Relaxed structures: P41212 Ti5Si4(001) on I4/mmm Ba2ZnN2(001)

2 cells of Ti5Si4(001) on 5 of Ba2ZnN2(001), with [1-10] along [2-10]; the film is strained by −1.8% and −1.8% in the plane and +1.0% along its normal. The learned potential PET-MAD placed the film on the substrate, for up to three pairs of terminations. DFT then relaxed up to 6 Å on each side of the interface, with the rest of the substrate held and the rest of the film rigid, and the same atoms of each slab alone.

The interface (40 Ba, 40 N, 32 Si, 40 Ti and 20 Zn atoms), relaxed in r2SCAN+rVV10:
172
Lattice="4.1458 8.2916 0 -8.2916 4.1458 0 0 0 50.4" pbc="T T F"
Ba -8.281 4.144 6.898
Ba -4.135 4.144 6.898
Ba 0.011 4.144 6.898
Ba -4.135 8.29 6.898
Ba 0.011 8.29 6.898
N -2.063 2.071 7.285
N -6.208 6.216 7.285
N -2.063 6.216 7.285
N 2.083 6.216 7.285
N -2.063 10.362 7.285
Zn -2.07 2.073 9.091
Zn -6.216 6.219 9.091
Zn -2.07 6.219 9.091
Zn 2.076 6.219 9.091
Zn -2.07 10.364 9.091
N -2.077 2.079 10.908
N -6.223 6.224 10.908
N -2.077 6.224 10.908
N 2.069 6.224 10.908
N -2.077 10.37 10.908
Ba -4.148 4.145 11.049
Ba -0.003 4.145 11.049
Ba -4.149 8.291 11.049
Ba -0.003 8.291 11.049
Ba 4.143 8.291 11.049
Ba -2.073 2.073 13.482
Ba -6.219 6.219 13.482
Ba -2.073 6.219 13.482
Ba 2.073 6.219 13.482
Ba -2.073 10.364 13.482
N 0 0 13.664
N -4.146 4.146 13.664
N 0 4.146 13.664
N -4.146 8.291 13.664
N 0 8.291 13.664
Zn 0 0 15.488
Zn -4.146 4.146 15.488
Zn 0 4.146 15.488
Zn -4.146 8.291 15.488
Zn 0 8.291 15.488
N 0 0 17.313
N -4.146 4.146 17.313
N 0 4.146 17.313
N -4.146 8.291 17.313
N 0 8.291 17.313
Ba -2.073 2.073 17.494
Ba -6.219 6.219 17.494
Ba -2.073 6.219 17.494
Ba 2.073 6.219 17.494
Ba -2.073 10.364 17.494
Ba 0 0 19.94
Ba -4.146 4.146 19.94
Ba 0 4.146 19.94
Ba -4.146 8.292 19.94
Ba 0 8.292 19.94
N -2.073 2.073 20.121
N -6.219 6.219 20.121
N -2.073 6.219 20.121
N 2.073 6.219 20.121
N -2.073 10.364 20.121
Zn -2.073 2.073 21.945
Zn -6.219 6.219 21.945
Zn -2.073 6.219 21.945
Zn 2.073 6.219 21.945
Zn -2.073 10.364 21.945
N -2.073 2.073 23.77
N -6.219 6.219 23.77
N -2.073 6.219 23.77
N 2.073 6.219 23.77
N -2.073 10.364 23.77
Ba 0 0 23.951
Ba -4.146 4.146 23.951
Ba 0 4.146 23.951
Ba -4.146 8.291 23.951
Ba 0 8.291 23.951
Ba -2.123 2.048 26.345
Ba -6.282 6.075 26.361
Ba -1.953 6.221 26.392
N 0.098 4.088 26.495
Ba 2.324 5.935 26.498
N -0.167 8.452 26.483
Ba -1.934 10.462 26.477
N -4.179 4.149 26.626
N -4.138 12.416 27.062
N -4.184 8.081 27.35
Zn 0.55 7.843 28.081
Zn -0.073 3.748 28.25
Zn -3.879 4.363 28.404
Zn 3.198 8.327 28.699
Zn -3.076 8.651 28.682
Ba -5.432 6.809 29.599
N 0.051 3.311 30.023
Ba -1.546 5.887 30.035
N -1.844 9.158 29.956
Ba -3.274 1.908 30.198
Ba -6.59 3.459 30.3
N -4.025 4.664 30.291
N 3.325 8.647 30.695
Ba 1.626 5.467 30.866
Ti -0.216 2.111 31.469
N -3.72 7.304 31.505
Ti -2.256 8.473 31.698
Ti -3.768 5.411 32.151
Ti 2.794 7.882 32.414
Si -6.291 6.448 32.669
Si 0.228 8.538 32.671
Si -1.311 4.192 32.824
Si -3.452 10.362 33.011
Ti -4.628 8.215 33.244
Ti -2.523 2.171 33.484
Ti -0.442 6.357 33.563
Ti -6.692 4.225 33.658
Si -4.359 3.715 34.127
Si 1.919 5.818 34.073
Si -2.709 7.032 34.248
Si -0.604 0.958 34.278
Ti -1.483 9.536 34.543
Ti 0.535 3.366 34.615
Ti -5.014 6.081 34.964
Ti 1.239 8.177 35.021
Ti -2.297 4.746 35.437
Ti -4.385 11.006 35.489
Si -5.574 8.465 35.739
Si -3.536 2.255 35.799
Si -1.055 7.229 35.934
Si -7.291 5.158 35.987
Ti -5.376 3.772 36.505
Ti 0.867 5.833 36.47
Ti -1.289 1.687 36.588
Ti -3.343 7.886 36.59
Si -0.566 3.93 37.14
Si -2.633 10.135 37.133
Si -3.935 5.597 37.292
Si 2.278 7.672 37.313
Ti -6.406 6.838 37.679
Ti -0.187 8.911 37.679
Ti -2.987 3.315 38.08
Ti -5.06 9.533 38.08
Ti -7.837 3.969 38.475
Ti -1.619 6.042 38.475
Si -5.377 2.729 38.84
Si 0.841 4.802 38.84
Si -2.013 1.036 39.013
Si -4.086 7.255 39.013
Ti -0.648 2.947 39.564
Ti -4.787 4.975 39.608
Ti 1.431 7.048 39.608
Ti -2.721 9.166 39.564
Si -7.029 5.66 40.231
Si -0.81 7.733 40.231
Si -2.454 4.413 40.351
Si -4.527 10.632 40.351
Ti -3.748 1.929 40.683
Ti -5.821 8.148 40.683
Ti -6.415 3.266 41.132
Ti -0.197 5.339 41.132
Ti -0.829 0.479 41.648
Ti -2.902 6.697 41.648
Si 0.349 2.904 41.912
Si -1.724 9.122 41.912
Si -4.137 4.278 41.971
Si 2.082 6.351 41.971
Ti -6.051 5.63 42.649
Ti 0.168 7.703 42.649
Ti -1.85 3.616 42.711
Ti -3.923 9.834 42.711
Si -2.717 1.406 43.209
Si -4.79 7.625 43.209
Ti -4.994 2.533 43.491
Ti 1.225 4.606 43.491
Si -7.28 3.708 43.586
Si -1.062 5.781 43.586

The strained slab of P41212 Ti5Si4(001) alone (32 Si and 40 Ti atoms), relaxed in r2SCAN+rVV10:
72
Lattice="4.1458 8.2916 0 -8.2916 4.1458 0 0 0 25.6" pbc="T T F"
Ti 0.066 1.799 7.021
Ti -2.007 8.018 7.021
Si -5.758 6.327 7.456
Si 0.46 8.4 7.456
Ti -3.33 5.306 7.633
Ti 2.888 7.379 7.633
Si -1.072 4.02 7.745
Si -3.144 10.239 7.745
Ti -2.374 2.014 8.375
Ti -4.447 8.233 8.375
Ti -6.5 4.142 8.483
Ti -0.281 6.214 8.484
Si -4.223 3.523 9.141
Si 1.996 5.596 9.141
Si -0.454 0.763 9.243
Si -2.526 6.982 9.243
Ti 0.767 3.131 9.448
Ti -1.306 9.35 9.448
Ti -4.817 5.931 9.97
Ti 1.402 8.003 9.97
Ti -2.135 4.614 10.41
Ti -4.207 10.833 10.41
Si -3.348 2.081 10.764
Si -5.421 8.3 10.764
Si -7.097 4.989 10.917
Si -0.879 7.061 10.917
Ti -5.202 3.591 11.495
Ti 1.017 5.664 11.495
Ti -1.095 1.511 11.573
Ti -3.168 7.73 11.573
Si -0.416 3.763 12.123
Si -2.489 9.981 12.123
Si -3.769 5.429 12.276
Si 2.449 7.502 12.276
Ti -6.235 6.668 12.659
Ti -0.017 8.74 12.659
Ti -2.817 3.144 13.061
Ti -4.889 9.363 13.061
Ti -1.448 5.871 13.455
Ti -3.521 12.09 13.455
Si 1.012 4.631 13.821
Si -1.061 10.85 13.821
Si -3.915 7.084 13.994
Si 2.303 9.157 13.994
Ti -0.478 2.776 14.544
Ti -2.551 8.995 14.544
Ti -4.617 4.804 14.589
Ti 1.602 6.877 14.589
Si -6.858 5.489 15.211
Si -0.64 7.562 15.211
Si -2.284 4.242 15.331
Si -4.357 10.461 15.331
Ti -5.651 7.977 15.663
Ti 0.568 10.05 15.663
Ti -0.026 5.168 16.112
Ti -2.099 11.387 16.112
Ti -2.732 6.527 16.628
Ti 3.487 8.599 16.628
Si 0.519 2.733 16.892
Si -1.554 8.952 16.892
Si -3.966 4.107 16.951
Si 2.252 6.18 16.951
Ti -5.88 5.46 17.629
Ti 0.338 7.533 17.629
Ti -1.68 3.445 17.691
Ti -3.753 9.664 17.691
Si -4.62 7.454 18.189
Si 1.599 9.527 18.189
Ti 1.395 4.435 18.472
Ti -0.678 10.654 18.472
Si -0.891 5.611 18.567
Si -2.964 11.829 18.567

The interface (40 Ba, 40 N, 32 Si, 40 Ti and 20 Zn atoms), relaxed in r2SCAN+rVV10:
172
Lattice="4.1458 8.2916 0 -8.2916 4.1458 0 0 0 51.2" pbc="T T F"
Ba -8.281 4.144 6.864
Ba -4.135 4.144 6.864
Ba 0.011 4.144 6.864
Ba -4.135 8.29 6.864
Ba 0.011 8.29 6.864
N -2.063 2.071 7.251
N -6.208 6.216 7.251
N -2.063 6.216 7.251
N 2.083 6.216 7.251
N -2.063 10.362 7.251
Zn -2.07 2.073 9.057
Zn -6.216 6.219 9.057
Zn -2.07 6.219 9.057
Zn 2.076 6.219 9.057
Zn -2.07 10.364 9.057
N -2.077 2.079 10.874
N -6.223 6.224 10.874
N -2.077 6.224 10.874
N 2.069 6.224 10.874
N -2.077 10.37 10.874
Ba -4.148 4.145 11.015
Ba -0.003 4.145 11.015
Ba -4.149 8.291 11.015
Ba -0.003 8.291 11.015
Ba 4.143 8.291 11.015
Ba -2.073 2.073 13.449
Ba -6.219 6.219 13.449
Ba -2.073 6.219 13.449
Ba 2.073 6.219 13.449
Ba -2.073 10.364 13.449
N 0 0 13.63
N -4.146 4.146 13.63
N 0 4.146 13.63
N -4.146 8.291 13.63
N 0 8.291 13.63
Zn 0 0 15.454
Zn -4.146 4.146 15.454
Zn 0 4.146 15.454
Zn -4.146 8.291 15.454
Zn 0 8.291 15.454
N 0 0 17.279
N -4.146 4.146 17.279
N 0 4.146 17.279
N -4.146 8.291 17.279
N 0 8.291 17.279
Ba -2.073 2.073 17.46
Ba -6.219 6.219 17.46
Ba -2.073 6.219 17.46
Ba 2.073 6.219 17.46
Ba -2.073 10.364 17.46
Ba 0 0 19.906
Ba -4.146 4.146 19.906
Ba 0 4.146 19.906
Ba -4.146 8.292 19.906
Ba 0 8.292 19.906
N -2.073 2.073 20.087
N -6.219 6.219 20.087
N -2.073 6.219 20.087
N 2.073 6.219 20.087
N -2.073 10.364 20.087
Zn -2.073 2.073 21.912
Zn -6.219 6.219 21.912
Zn -2.073 6.219 21.912
Zn 2.073 6.219 21.912
Zn -2.073 10.364 21.912
N -2.073 2.073 23.736
N -6.219 6.219 23.736
N -2.073 6.219 23.736
N 2.073 6.219 23.736
N -2.073 10.364 23.736
Ba 0 0 23.917
Ba -4.146 4.146 23.917
Ba 0 4.146 23.917
Ba -4.146 8.291 23.917
Ba 0 8.291 23.917
N 0.05 0.237 26.397
Ba -2.032 2.073 26.434
N -4.183 4.238 26.376
Ba -6.182 6.192 26.378
Ba -2.055 6.236 26.352
N -4.231 8.459 26.389
Ba -2.097 10.4 26.38
Ba 2.05 6.183 26.561
N -0.052 8.409 26.993
N 0.017 4.245 27.241
Zn -3.957 4.066 28.145
Zn -4.089 8.124 28.156
Zn 4.071 8.175 28.156
Zn -0.149 8.565 28.788
Zn 0.462 3.692 28.907
N 3.575 7.421 29.674
N -3.383 4.011 29.823
N -3.621 7.591 29.785
Ba -1.666 5.963 29.885
Ba -1.982 1.948 30.47
N 0.642 3.303 30.739
N -0.226 8.526 30.703
Ba -2.949 9.968 30.749
Ba 1.717 6.429 30.828
Ba -5.013 5.672 30.883
Ti 0.951 2.872 32.505
Ti -0.594 8.646 32.542
Si 0.044 0.283 32.773
Si -2.003 6.388 32.929
Si -3.865 2.777 33.194
Si -5.871 8.964 33.4
Ti -6.056 3.72 33.739
Ti -1.853 1.523 33.842
Ti 0.189 5.703 33.792
Ti -3.841 7.757 33.794
Si -2.411 9.65 34.377
Si -0.494 3.433 34.484
Si -5.419 5.962 34.474
Si 0.891 7.918 34.513
Ti -2.965 4.661 34.802
Ti 3.344 6.759 34.786
Ti 0.505 1.154 35.296
Ti -1.547 7.37 35.316
Ti 1.829 3.819 35.814
Ti -0.197 10.02 35.769
Si -0.655 5.101 36.104
Si -2.68 11.314 36.059
Si -3.964 6.754 36.194
Si 2.269 8.799 36.216
Ti -1.221 2.761 36.82
Ti -5.404 4.863 36.843
Ti -3.262 9.004 36.789
Ti 0.821 6.908 36.868
Si -3.498 3.476 37.427
Si 2.744 5.546 37.43
Si 1.028 2.173 37.604
Si -1.027 8.403 37.601
Ti -2.276 5.931 37.967
Ti 3.958 7.994 37.963
Ti 0.434 4.582 38.373
Ti -1.639 10.801 38.373
Ti -5.13 7.368 38.765
Ti 1.089 9.441 38.765
Si -1.829 3.618 39.145
Si -3.901 9.837 39.145
Si -6.376 4.916 39.305
Si -0.157 6.989 39.305
Ti -4.137 4.208 39.84
Ti 2.082 6.281 39.84
Ti -0.004 2.18 39.916
Ti -2.077 8.399 39.916
Si -3.454 6.498 40.497
Si 2.765 8.571 40.497
Si 1.518 4.031 40.647
Si -0.555 10.249 40.647
Ti -0.983 5.25 41.006
Ti -3.056 11.469 41.006
Ti -2.332 2.55 41.445
Ti -4.405 8.768 41.445
Ti -5.745 6.071 41.919
Ti 0.474 8.144 41.919
Si -3.359 4.838 42.166
Si 2.859 6.91 42.166
Si 0.071 3.15 42.279
Si -2.002 9.368 42.279
Ti -0.563 0.875 42.928
Ti -2.636 7.093 42.928
Ti -4.653 2.938 43.011
Ti 1.566 5.01 43.011
Si -6.632 4.238 43.617
Si -0.413 6.311 43.617
Ti -1.699 4.049 43.798
Ti -3.772 10.267 43.798
Si -2.736 1.603 43.925
Si -4.808 7.821 43.925
Ti -4.41 5.354 44.388
Ti 1.808 7.427 44.388

The strained slab of P41212 Ti5Si4(001) alone (32 Si and 40 Ti atoms), relaxed in r2SCAN+rVV10:
72
Lattice="4.1458 8.2916 0 -8.2916 4.1458 0 0 0 25.6" pbc="T T F"
Si 0.097 0.282 6.96
Si -1.976 6.501 6.96
Ti 1.278 2.581 7.115
Ti -0.795 8.799 7.115
Si -3.812 2.789 7.374
Si 2.406 4.862 7.374
Ti -1.802 1.533 7.939
Ti -6.025 3.684 7.877
Ti 0.194 5.757 7.877
Ti -3.874 7.751 7.939
Si -0.471 3.468 8.622
Si -2.544 9.686 8.622
Si -5.296 5.867 8.71
Si 0.923 7.94 8.71
Ti -2.887 4.7 8.938
Ti 3.331 6.773 8.938
Ti 0.541 1.188 9.462
Ti -1.532 7.406 9.462
Ti 1.869 3.825 9.938
Ti -0.204 10.043 9.938
Si -0.601 5.138 10.249
Si -2.674 11.357 10.249
Si -3.925 6.778 10.381
Si 2.294 8.851 10.381
Ti -1.182 2.809 10.996
Ti -3.255 9.027 10.996
Ti -5.365 4.874 11.059
Ti 0.854 6.947 11.059
Si -3.461 3.494 11.593
Si 2.758 5.567 11.593
Si 1.061 2.199 11.771
Si -1.012 8.418 11.771
Ti -2.238 5.955 12.136
Ti 3.981 8.028 12.136
Ti 0.455 4.607 12.549
Ti -1.618 10.826 12.549
Ti -5.108 7.393 12.941
Ti 1.11 9.466 12.941
Si -1.807 3.643 13.321
Si -3.88 9.862 13.321
Si -6.354 4.941 13.48
Si -0.136 7.014 13.48
Ti -4.116 4.233 14.016
Ti 2.103 6.306 14.016
Ti 0.017 2.205 14.092
Ti -2.056 8.424 14.092
Si -3.432 6.523 14.673
Si 2.786 8.596 14.673
Si 1.539 4.056 14.822
Si -0.533 10.275 14.822
Ti -0.962 5.276 15.181
Ti -3.035 11.494 15.181
Ti -2.311 2.575 15.62
Ti -4.384 8.794 15.62
Ti -5.723 6.096 16.094
Ti 0.495 8.169 16.094
Si -3.338 4.863 16.341
Si 2.881 6.936 16.341
Si 0.092 3.175 16.455
Si -1.981 9.393 16.455
Ti -0.542 0.9 17.104
Ti -2.615 7.119 17.104
Ti -4.632 2.963 17.187
Ti 1.587 5.036 17.187
Si -6.611 4.264 17.792
Si -0.392 6.337 17.792
Ti -1.678 4.074 17.973
Ti -3.751 10.293 17.973
Si -2.714 1.628 18.101
Si -4.787 7.847 18.101
Ti -4.389 5.379 18.564
Ti 1.829 7.452 18.564

The interface (40 Ba, 40 N, 32 Si, 40 Ti and 20 Zn atoms), relaxed in r2SCAN+rVV10:
172
Lattice="4.1458 8.2916 0 -8.2916 4.1458 0 0 0 50.4" pbc="T T F"
Ba -8.281 4.144 6.74
Ba -4.135 4.144 6.74
Ba 0.011 4.144 6.74
Ba -4.135 8.29 6.74
Ba 0.011 8.29 6.74
N -2.063 2.071 7.127
N -6.208 6.216 7.127
N -2.063 6.216 7.127
N 2.083 6.216 7.127
N -2.063 10.362 7.127
Zn -2.07 2.073 8.932
Zn -6.216 6.219 8.932
Zn -2.07 6.219 8.932
Zn 2.076 6.219 8.932
Zn -2.07 10.364 8.932
N -2.077 2.079 10.749
N -6.223 6.224 10.749
N -2.077 6.224 10.749
N 2.069 6.224 10.749
N -2.077 10.37 10.749
Ba -4.148 4.145 10.89
Ba -0.003 4.145 10.89
Ba -4.149 8.291 10.89
Ba -0.003 8.291 10.89
Ba 4.143 8.291 10.89
Ba -2.073 2.073 13.324
Ba -6.219 6.219 13.324
Ba -2.073 6.219 13.324
Ba 2.073 6.219 13.324
Ba -2.073 10.364 13.324
N 0 0 13.506
N -4.146 4.146 13.506
N 0 4.146 13.506
N -4.146 8.291 13.506
N 0 8.291 13.506
Zn 0 0 15.33
Zn -4.146 4.146 15.33
Zn 0 4.146 15.33
Zn -4.146 8.291 15.33
Zn 0 8.291 15.33
N 0 0 17.154
N -4.146 4.146 17.154
N 0 4.146 17.154
N -4.146 8.291 17.154
N 0 8.291 17.154
Ba -2.073 2.073 17.336
Ba -6.219 6.219 17.336
Ba -2.073 6.219 17.336
Ba 2.073 6.219 17.336
Ba -2.073 10.364 17.336
Ba 0 0 19.781
Ba -4.146 4.146 19.781
Ba 0 4.146 19.781
Ba -4.146 8.292 19.781
Ba 0 8.292 19.781
N -2.073 2.073 19.963
N -6.219 6.219 19.963
N -2.073 6.219 19.963
N 2.073 6.219 19.963
N -2.073 10.364 19.963
Zn -2.073 2.073 21.787
Zn -6.219 6.219 21.787
Zn -2.073 6.219 21.787
Zn 2.073 6.219 21.787
Zn -2.073 10.364 21.787
N -2.073 2.073 23.611
N -6.219 6.219 23.611
N -2.073 6.219 23.611
N 2.073 6.219 23.611
N -2.073 10.364 23.611
Ba 0 0 23.793
Ba -4.146 4.146 23.793
Ba 0 4.146 23.793
Ba -4.146 8.291 23.793
Ba 0 8.291 23.793
Ba -2.083 2.09 26.179
Ba -6.215 6.229 26.246
Ba 2.059 6.235 26.24
N 4.096 8.268 26.223
Ba -2.099 10.385 26.227
Ba -2.072 6.194 26.264
N -4.139 8.283 26.408
N -0.014 4.072 26.578
N -4.151 4.151 26.595
N -0.077 8.277 26.616
Zn -0.032 0.111 28.005
Zn -4.081 8.294 28.209
Zn 0.148 4.112 28.388
Zn -4.131 4.226 28.395
Zn -0.377 8.31 28.405
Ba -2.31 1.758 29.663
N -0.091 0.247 29.78
N -4.218 8.552 29.995
Ba 2.117 6.379 30.079
Ba -2.386 10.862 30.116
N 0.386 4.165 30.24
N -4.135 4.194 30.272
Ba -1.869 5.994 30.329
N -0.463 8.528 30.273
Ba -6.126 6.171 30.374
Si -3.712 8.53 31.633
Si -1.615 2.85 32.128
Ti 0.592 3.908 32.135
Ti -0.885 8.94 32.106
Ti -3.966 3.949 32.157
Ti 2.109 6.247 32.825
Ti -0.61 0.692 33.18
Si -6.383 3.571 33.191
Si -0.354 5.933 33.245
Si -5.295 8.056 33.339
Ti -2.802 6.968 33.366
Si -3.071 1.887 33.558
Ti -3.718 9.992 33.97
Ti -5.896 5.829 34.102
Ti -1.654 3.977 34.242
Ti 0.433 7.999 34.317
Si 0.228 2.473 34.842
Si -3.641 5.157 34.796
Si 2.743 7.318 34.923
Si -1.836 8.665 34.897
Ti 1.414 4.932 35.212
Ti -4.764 2.763 35.305
Ti -7.471 4.147 35.633
Ti -1.293 6.23 35.715
Ti -1.852 1.364 36.129
Ti -3.977 7.55 36.082
Si -5.24 5.072 36.484
Si 1.008 7.139 36.548
Si -0.644 3.832 36.616
Si -2.752 10.031 36.571
Ti -2.91 4.49 37.204
Ti -7.054 6.529 37.23
Ti -4.96 10.711 37.247
Ti -0.846 8.611 37.258
Si -3.59 2.204 37.838
Si -5.663 8.423 37.838
Si -0.252 0.526 37.996
Si -2.325 6.745 37.996
Ti -6.048 3.441 38.37
Ti 0.171 5.514 38.37
Ti -4.697 6.142 38.761
Ti 1.522 8.215 38.761
Ti -1.271 2.639 39.167
Ti -3.344 8.857 39.167
Si -3.72 3.871 39.53
Si 2.499 5.944 39.53
Si -7.121 5.563 39.68
Si -0.902 7.636 39.68
Ti -2.3 5.695 40.331
Ti -6.398 7.799 40.276
Ti -0.179 9.872 40.276
Ti -4.373 11.914 40.331
Si -0.4 4.305 40.945
Si -2.473 10.524 40.945
Si -4.142 7.207 41.066
Si 2.077 9.28 41.066
Ti -5.373 4.702 41.294
Ti 0.846 6.775 41.294
Ti -2.647 3.35 41.857
Ti -4.72 9.569 41.857
Ti 0.085 2 42.156
Ti -1.988 8.219 42.156
Si -4.964 2.483 42.678
Si 1.255 4.556 42.678
Si -3.375 5.694 42.755
Si 2.844 7.767 42.755
Ti -1.079 5.085 43.309
Ti -3.152 11.304 43.309
Ti -5.183 7.287 43.374
Ti 1.035 9.36 43.374
Si -6.34 5.196 43.691
Si -0.122 7.269 43.691

The strained slab of P41212 Ti5Si4(001) alone (32 Si and 40 Ti atoms), relaxed in r2SCAN+rVV10:
72
Lattice="4.1458 8.2916 0 -8.2916 4.1458 0 0 0 25.6" pbc="T T F"
Si -1.857 2.82 6.87
Si -3.931 9.038 6.87
Ti 0.707 3.433 7.636
Ti -4.054 4.045 7.598
Ti 2.164 6.118 7.598
Ti -1.367 9.652 7.636
Ti -0.677 0.854 8.345
Si -6.487 3.611 8.272
Si -0.269 5.683 8.272
Ti -2.749 7.073 8.345
Si -3.122 1.859 8.602
Si -5.195 8.077 8.603
Ti -5.894 5.833 9.205
Ti 0.325 7.906 9.205
Ti -1.685 3.834 9.267
Ti -3.758 10.053 9.267
Si -3.587 5.222 9.854
Si 2.631 7.295 9.854
Si 0.236 2.46 9.986
Si -1.837 8.679 9.986
Ti -4.786 2.798 10.349
Ti 1.432 4.871 10.349
Ti -7.521 4.148 10.725
Ti -1.303 6.221 10.725
Ti -1.914 1.349 11.146
Ti -3.987 7.567 11.146
Si -5.254 5.084 11.544
Si 0.965 7.157 11.544
Si -0.684 3.826 11.696
Si -2.757 10.045 11.696
Ti -2.934 4.504 12.257
Ti -7.068 6.544 12.319
Ti 3.284 6.577 12.257
Ti -0.85 8.617 12.319
Si -3.608 2.217 12.89
Si -5.681 8.436 12.89
Si -0.271 0.539 13.048
Si -2.344 6.758 13.048
Ti -6.066 3.454 13.422
Ti 0.152 5.527 13.422
Ti -4.716 6.155 13.813
Ti 1.503 8.228 13.813
Ti -1.29 2.651 14.219
Ti -3.362 8.87 14.219
Si -3.738 3.884 14.581
Si 2.48 5.957 14.581
Si -7.139 5.576 14.732
Si -0.921 7.649 14.732
Ti -6.416 7.812 15.328
Ti -0.198 9.885 15.328
Ti -2.319 5.708 15.383
Ti -4.392 11.927 15.383
Si -0.419 4.318 15.997
Si -2.491 10.536 15.997
Si -4.16 7.22 16.118
Si 2.058 9.293 16.118
Ti -5.392 4.715 16.346
Ti 0.827 6.788 16.346
Ti -2.665 3.363 16.909
Ti -4.738 9.582 16.909
Ti 0.066 2.013 17.208
Ti -2.006 8.232 17.208
Si -4.982 2.496 17.73
Si 1.236 4.569 17.73
Si -3.393 5.707 17.807
Si 2.825 7.78 17.807
Ti -1.098 5.098 18.361
Ti -5.202 7.3 18.426
Ti 1.017 9.373 18.426
Ti -3.171 11.316 18.361
Si -6.359 5.209 18.743
Si -0.14 7.281 18.743
